Relaxed structures from a DFT study of these cases:
- pentakis(dimethylamido)tantalum adsorbed on a full inhibitor layer of (dimethylamino)trimethylsilane (bound by SiMe3(NMe2) → SiC5H14N* + ½ H2; 2.0 per nm²) on bare W(110)
- the reaction Ta(NMe2)5 → Ta(NMe2)4* + NMe2* (Ta(NMe2)5 = pentakis(dimethylamido)tantalum) at a full inhibitor layer of (dimethylamino)trimethylsilane (bound by SiMe3(NMe2) → SiC5H14N* + ½ H2; 2.0 per nm²) on bare W(110)
- the reaction [C5H14NSi]* + Ta(NMe2)5 → NMe2* + [C5H14NSi]Ta(NMe2)4* (Ta(NMe2)5 = pentakis(dimethylamido)tantalum) at a full inhibitor layer of (dimethylamino)trimethylsilane (bound by SiMe3(NMe2) → SiC5H14N* + ½ H2; 2.0 per nm²) on bare W(110)
- pentakis(dimethylamido)tantalum adsorbed on a full inhibitor layer of (dimethylamino)trimethylsilane (bound by SiMe3(NMe2) → SiC5H14N* + ½ H2; 2.0 per nm²), less one molecule per cell, on bare W(110)
- the reaction Ta(NMe2)5 → Ta(NMe2)4* + NMe2* (Ta(NMe2)5 = pentakis(dimethylamido)tantalum) at a full inhibitor layer of (dimethylamino)trimethylsilane (bound by SiMe3(NMe2) → SiC5H14N* + ½ H2; 2.0 per nm²), less one molecule per cell, on bare W(110)

They can include metastable forms and reference structures, such as a clean host or a free molecule. Learned potentials proposed many of the starting structures, and made any amorphous part.

A slab (C20H58N7Si2TaW84), relaxed in r2SCAN+rVV10 with the first 42 atoms held:
172
Lattice="12.9382 0 0 -5.9863 11.47 0 0 0 27.5" pbc="T T F"
W 3.862 0.273 6
W 11.586 0.819 6
W 6.373 1.365 6
W 1.159 1.912 6
W 8.883 2.458 6
W 3.669 3.004 6
W -1.545 3.55 6
W 6.179 4.096 6
W 0.965 4.643 6
W 8.69 5.189 6
W 3.476 5.735 6
W -1.738 6.281 6
W 5.986 6.827 6
W 0.772 7.374 6
W 8.497 7.92 6
W 3.283 8.466 6
W -1.931 9.012 6
W 5.793 9.558 6
W 0.579 10.104 6
W -4.635 10.651 6
W 3.09 11.197 6
W 0 0 8.235
W 7.724 0.546 8.235
W 2.51 1.092 8.235
W 10.235 1.639 8.235
W 5.021 2.185 8.235
W -0.193 2.731 8.235
W 7.531 3.277 8.235
W 2.317 3.823 8.235
W 10.042 4.37 8.235
W 4.828 4.916 8.235
W -0.386 5.462 8.235
W 7.338 6.008 8.235
W 2.124 6.554 8.235
W -3.09 7.101 8.235
W 4.635 7.647 8.235
W -0.579 8.193 8.235
W 7.145 8.739 8.235
W 1.931 9.285 8.235
W -3.283 9.832 8.235
W 4.441 10.378 8.235
W -0.772 10.924 8.235
W 5.8 9.551 10.45
W 3.866 0.268 10.466
W 11.585 0.817 10.468
W 6.369 1.375 10.457
W 1.176 1.94 10.485
W 8.887 2.459 10.484
W 3.671 3.006 10.463
W -1.54 3.553 10.472
W 6.184 4.113 10.476
W 0.958 4.641 10.464
W 8.686 5.184 10.491
W 3.459 5.707 10.483
W -1.748 6.267 10.476
W 5.978 6.827 10.469
W 0.778 7.382 10.483
W 8.488 7.908 10.475
W 3.279 8.467 10.478
W -1.932 9.015 10.47
W 0.585 10.104 10.491
W -4.633 10.659 10.461
W 3.078 11.182 10.473
W 0.038 0.019 12.618
W 2.542 1.081 12.614
W 10.273 1.636 12.619
W 5.069 2.159 12.59
W -0.202 2.739 12.623
W 4.817 4.908 12.599
W -0.415 5.454 12.619
W 2.104 6.541 12.606
W -3.114 7.094 12.627
W 4.589 7.659 12.608
W -0.61 8.186 12.629
W 7.132 8.763 12.597
W -3.28 9.826 12.632
W 4.433 10.354 12.622
W -0.752 10.913 12.631
W 7.763 0.502 12.662
W 7.552 3.251 12.65
W 9.991 4.38 12.744
W 7.311 6.061 12.741
W 1.882 9.229 12.816
W 2.337 3.8 12.898
C 9.387 0.3 14.312
H 4.133 10.888 14.537
C 8.895 3.747 14.641
H 7.841 3.287 14.673
H 9.96 1.132 14.799
N 2.548 3.832 14.912
H 3.69 2.072 15.103
H 5.057 5.803 15.11
H -5.668 11.415 15.134
H 9.449 2.965 15.172
N 7.152 6.038 15.173
N 1.929 9.381 15.236
H 5.955 4.288 15.336
H 1.426 5.576 15.251
H 6.168 7.89 15.345
H 5.642 0.255 15.407
H -2.771 7.164 15.365
H 7.934 7.993 15.359
H -0.189 9.388 15.404
H 2.952 7.557 15.467
H 3.996 8.969 15.508
H -3.211 11.056 15.484
H -0.504 2.177 15.624
C 5.924 5.343 15.614
H 0.57 7.809 15.595
Si 2.125 11.156 15.565
C 3.233 2.848 15.722
C 7.082 7.409 15.713
C 2.079 4.884 15.79
Si 8.63 5.183 15.773
C 3.027 8.583 15.831
C 0.671 8.872 15.832
C 6.492 0.511 16.043
H 6.62 1.595 15.961
H -0.497 3.901 15.954
C -2.933 6.399 16.131
H 6.9 9.981 16.138
H 2.925 5.452 16.21
H -1.99 5.848 16.209
C 7.115 11.053 16.165
H 2.518 2.352 16.406
C -0.805 2.93 16.356
H 11.039 2.928 16.433
H 4.013 3.311 16.351
H -3.494 9.655 16.528
C -3.42 10.749 16.524
H 12.205 0.092 16.56
H 1.523 4.461 16.643
H 5.783 5.435 16.701
H 7.063 7.4 16.817
H 2.968 8.593 16.929
H 0.679 8.999 16.926
N -4.655 11.347 16.985
H 6.263 0.266 17.089
H -3.122 6.897 17.091
H 4.092 10.917 17.153
H -2.591 11.062 17.161
C 3.076 11.314 17.209
H 7.467 3.685 17.444
H 9.132 0.911 17.452
C 8.213 4.482 17.488
N -0.204 2.681 17.661
H 9.125 4.05 17.913
H 2.562 10.823 18.043
H -0.143 4.703 18.246
H 7.861 5.243 18.191
Ta 0.749 1.115 18.327
H 2.458 3.642 18.647
C -0.511 3.738 18.616
H 7.008 9.617 18.683
H -1.592 3.826 18.777
H 3.999 2.878 19.042
H 5.29 9.824 19.079
N 2.301 1.678 19.386
C 2.953 2.978 19.356
C 6.314 10.063 19.396
N 12.498 0.031 19.478
H -0.032 3.55 19.584
H 3.991 0.599 20.035
H 10.523 0.475 20.073
C 2.944 0.762 20.316
H 2.939 3.445 20.35
H -3.548 11.263 20.315
C 11.557 0.646 20.399
H 6.477 9.594 20.375
H 11.713 1.725 20.461
H 2.924 1.156 21.341
H 11.671 0.232 21.409

A slab (C20H58N7Si2TaW84), relaxed in r2SCAN+rVV10 with the first 42 atoms held:
172
Lattice="12.9382 0 0 -5.9863 11.47 0 0 0 27.5" pbc="T T F"
W 3.862 0.273 6
W 11.586 0.819 6
W 6.373 1.365 6
W 1.159 1.912 6
W 8.883 2.458 6
W 3.669 3.004 6
W -1.545 3.55 6
W 6.179 4.096 6
W 0.965 4.643 6
W 8.69 5.189 6
W 3.476 5.735 6
W -1.738 6.281 6
W 5.986 6.827 6
W 0.772 7.374 6
W 8.497 7.92 6
W 3.283 8.466 6
W -1.931 9.012 6
W 5.793 9.558 6
W 0.579 10.104 6
W -4.635 10.651 6
W 3.09 11.197 6
W 0 0 8.235
W 7.724 0.546 8.235
W 2.51 1.092 8.235
W 10.235 1.639 8.235
W 5.021 2.185 8.235
W -0.193 2.731 8.235
W 7.531 3.277 8.235
W 2.317 3.823 8.235
W 10.042 4.37 8.235
W 4.828 4.916 8.235
W -0.386 5.462 8.235
W 7.338 6.008 8.235
W 2.124 6.554 8.235
W -3.09 7.101 8.235
W 4.635 7.647 8.235
W -0.579 8.193 8.235
W 7.145 8.739 8.235
W 1.931 9.285 8.235
W -3.283 9.832 8.235
W 4.441 10.378 8.235
W -0.772 10.924 8.235
W 3.866 0.265 10.458
W 11.584 0.817 10.47
W 6.373 1.378 10.46
W 1.165 1.921 10.469
W 8.889 2.463 10.484
W 3.674 3.011 10.473
W -1.539 3.553 10.462
W 6.186 4.119 10.49
W 0.952 4.642 10.46
W 8.681 5.183 10.49
W 3.47 5.72 10.484
W -1.749 6.269 10.473
W 5.971 6.813 10.487
W 0.778 7.387 10.481
W 8.487 7.906 10.476
W 3.279 8.47 10.477
W -1.929 9.014 10.464
W 5.802 9.549 10.451
W 0.586 10.109 10.492
W -4.634 10.654 10.463
W 3.078 11.186 10.472
W 0.032 0.016 12.623
W 2.527 1.063 12.622
W 10.275 1.647 12.613
W 5.069 2.144 12.571
W -0.175 2.735 12.63
W -0.403 5.444 12.613
W 2.1 6.572 12.594
W -3.096 7.096 12.605
W 4.583 7.655 12.619
W -0.605 8.191 12.63
W 7.125 8.762 12.599
W -3.278 9.827 12.628
W 4.437 10.357 12.62
W -0.754 10.905 12.632
W 7.77 0.514 12.662
W 7.555 3.268 12.664
W 2.345 3.76 12.698
W 9.997 4.378 12.735
W 4.758 4.929 12.74
W 7.298 6.049 12.757
W 1.893 9.244 12.818
C 9.4 0.326 14.307
N 3.489 4.193 14.514
H 4.157 10.923 14.529
H 7.847 3.443 14.712
C 8.94 3.785 14.655
H 9.981 1.163 14.777
H 4.593 2.368 14.795
H 2.333 5.923 14.938
H 9.443 2.976 15.197
N 7.389 6.222 15.208
C 3.936 3.066 15.335
H 5.301 6.181 15.33
H -2.494 7.184 15.274
H 8.329 8.125 15.278
H 6.559 8.152 15.324
N 2.004 9.42 15.266
H -5.527 10.93 15.318
H 5.69 0.271 15.419
H -0.27 3.898 15.525
H 6.069 4.602 15.517
C 2.814 5.087 15.456
H 3.123 7.652 15.477
H 4.093 9.106 15.531
H -0.109 9.355 15.453
H -3.056 10.916 15.46
H -0.482 2.157 15.583
H 0.703 7.803 15.638
Si 2.172 11.194 15.59
H 3.081 2.467 15.693
C 7.451 7.618 15.679
Si 8.83 5.273 15.751
C 6.152 5.656 15.776
C 3.144 8.674 15.849
C 0.772 8.869 15.875
H 6.652 1.607 16.025
H 2.018 4.539 15.984
H -1.725 5.819 16.036
C -2.645 6.41 16.034
C 6.528 0.52 16.072
C -0.592 3.069 16.174
H 4.506 3.417 16.209
H 3.507 5.498 16.208
H -1.652 3.215 16.414
C -5.597 11.009 16.416
H 12.458 0.168 16.648
C -3.166 10.879 16.558
H 7.465 7.657 16.783
H 7.163 10.012 16.834
H 6.123 5.777 16.869
H 3.088 8.671 16.947
H -3.215 9.824 16.857
N 1.617 0.112 16.959
H -2.753 6.895 17.013
H 0.785 8.996 16.97
H -2.286 11.345 17.003
H 6.295 0.24 17.108
H 4.161 11.026 17.16
C 3.135 11.396 17.221
H 9.165 0.998 17.447
N 0.201 3.009 17.389
H 7.674 3.878 17.518
C 8.466 4.632 17.503
H 0.487 5.083 17.649
H 9.374 4.155 17.887
Ta 1.286 1.591 18.138
H 2.644 10.905 18.068
C 0.099 4.216 18.197
H 8.198 5.426 18.207
H 3.032 4.207 18.266
H -0.946 4.419 18.461
H 4.617 3.496 18.566
N 2.995 2.199 18.886
C 3.58 3.526 18.919
H 0.672 4.122 19.129
H 4.766 1.133 19.287
H -4.845 10.354 19.386
H 3.278 0.25 19.643
N 0.197 0.759 19.568
C 3.746 1.238 19.678
H 6.371 10.281 19.791
H 3.583 3.933 19.939
H 11.081 0.865 20.027
H -1.032 2.426 19.952
C -5.636 10.838 19.962
C 12.021 1.385 20.256
H 3.806 1.545 20.731
H -5.387 10.752 21.028
H 12.163 1.361 21.345

A slab (C10H28N2Si2W84), relaxed in r2SCAN+rVV10 with the first 42 atoms held:
126
Lattice="12.9382 0 0 -5.9863 11.47 0 0 0 25" pbc="T T F"
W 3.862 0.273 6
W 11.586 0.819 6
W 6.373 1.365 6
W 1.159 1.912 6
W 8.883 2.458 6
W 3.669 3.004 6
W -1.545 3.55 6
W 6.179 4.096 6
W 0.965 4.643 6
W 8.69 5.189 6
W 3.476 5.735 6
W -1.738 6.281 6
W 5.986 6.827 6
W 0.772 7.374 6
W 8.497 7.92 6
W 3.283 8.466 6
W -1.931 9.012 6
W 5.793 9.558 6
W 0.579 10.104 6
W -4.635 10.651 6
W 3.09 11.197 6
W 0 0 8.235
W 7.724 0.546 8.235
W 2.51 1.092 8.235
W 10.235 1.639 8.235
W 5.021 2.185 8.235
W -0.193 2.731 8.235
W 7.531 3.277 8.235
W 2.317 3.823 8.235
W 10.042 4.37 8.235
W 4.828 4.916 8.235
W -0.386 5.462 8.235
W 7.338 6.008 8.235
W 2.124 6.554 8.235
W -3.09 7.101 8.235
W 4.635 7.647 8.235
W -0.579 8.193 8.235
W 7.145 8.739 8.235
W 1.931 9.285 8.235
W -3.283 9.832 8.235
W 4.441 10.378 8.235
W -0.772 10.924 8.235
W 5.805 9.55 10.448
W 3.866 0.271 10.473
W 11.582 0.817 10.474
W 6.368 1.377 10.458
W 1.163 1.913 10.472
W 8.884 2.459 10.486
W 3.67 3.001 10.469
W -1.54 3.55 10.467
W 6.185 4.113 10.477
W 0.959 4.642 10.47
W 8.687 5.184 10.488
W 3.471 5.728 10.468
W -1.746 6.268 10.473
W 5.981 6.828 10.47
W 0.778 7.384 10.482
W 8.49 7.907 10.478
W 3.28 8.468 10.479
W -1.932 9.015 10.467
W 0.584 10.108 10.487
W -4.632 10.658 10.469
W 3.074 11.183 10.474
W 0.029 0.017 12.627
W 2.519 1.095 12.647
W 10.268 1.633 12.626
W 5.053 2.177 12.615
W -0.199 2.724 12.637
W 2.314 3.811 12.635
W 4.804 4.91 12.616
W -0.4 5.441 12.631
W 2.119 6.533 12.622
W -3.102 7.091 12.62
W 4.596 7.661 12.603
W -0.601 8.184 12.62
W 7.131 8.769 12.606
W -3.281 9.832 12.626
W 4.434 10.352 12.621
W -0.761 10.924 12.627
W 7.757 0.507 12.662
W 7.551 3.255 12.661
W 10 4.374 12.731
W 7.308 6.059 12.744
W 1.881 9.224 12.809
C 9.376 0.269 14.316
H 4.145 10.873 14.533
C 8.932 3.773 14.638
H 7.892 3.298 14.705
H 9.938 1.099 14.815
H 5.099 5.836 15.142
N 7.201 6.089 15.131
H 9.526 3.024 15.176
H -2.72 7.217 15.188
N 1.897 9.327 15.186
H 6.219 7.95 15.318
H 7.986 8.058 15.32
H 5.737 0.329 15.416
H 6.011 4.334 15.376
H 2.76 7.417 15.443
H -0.226 9.45 15.358
H 0.452 7.823 15.514
H 3.926 8.744 15.451
C 5.985 5.395 15.625
Si 2.181 11.079 15.619
Si 8.691 5.247 15.745
C 7.138 7.47 15.67
C 2.933 8.442 15.784
C 0.604 8.875 15.769
H 6.787 1.576 16.049
H -1.913 5.921 16.047
C -2.857 6.471 15.981
C 6.589 0.5 16.074
H 5.878 5.515 16.71
H 7.127 7.46 16.77
H -3.009 7.014 16.92
H 2.883 8.471 16.879
H 0.616 8.977 16.864
H 6.315 0.23 17.1
H 4.183 10.73 17.116
C 3.173 11.131 17.218
H 9.249 0.709 17.521
H 7.597 3.805 17.497
C 8.334 4.611 17.481
H 9.266 4.212 17.894
H 2.672 10.604 18.035
H 7.995 5.396 18.162
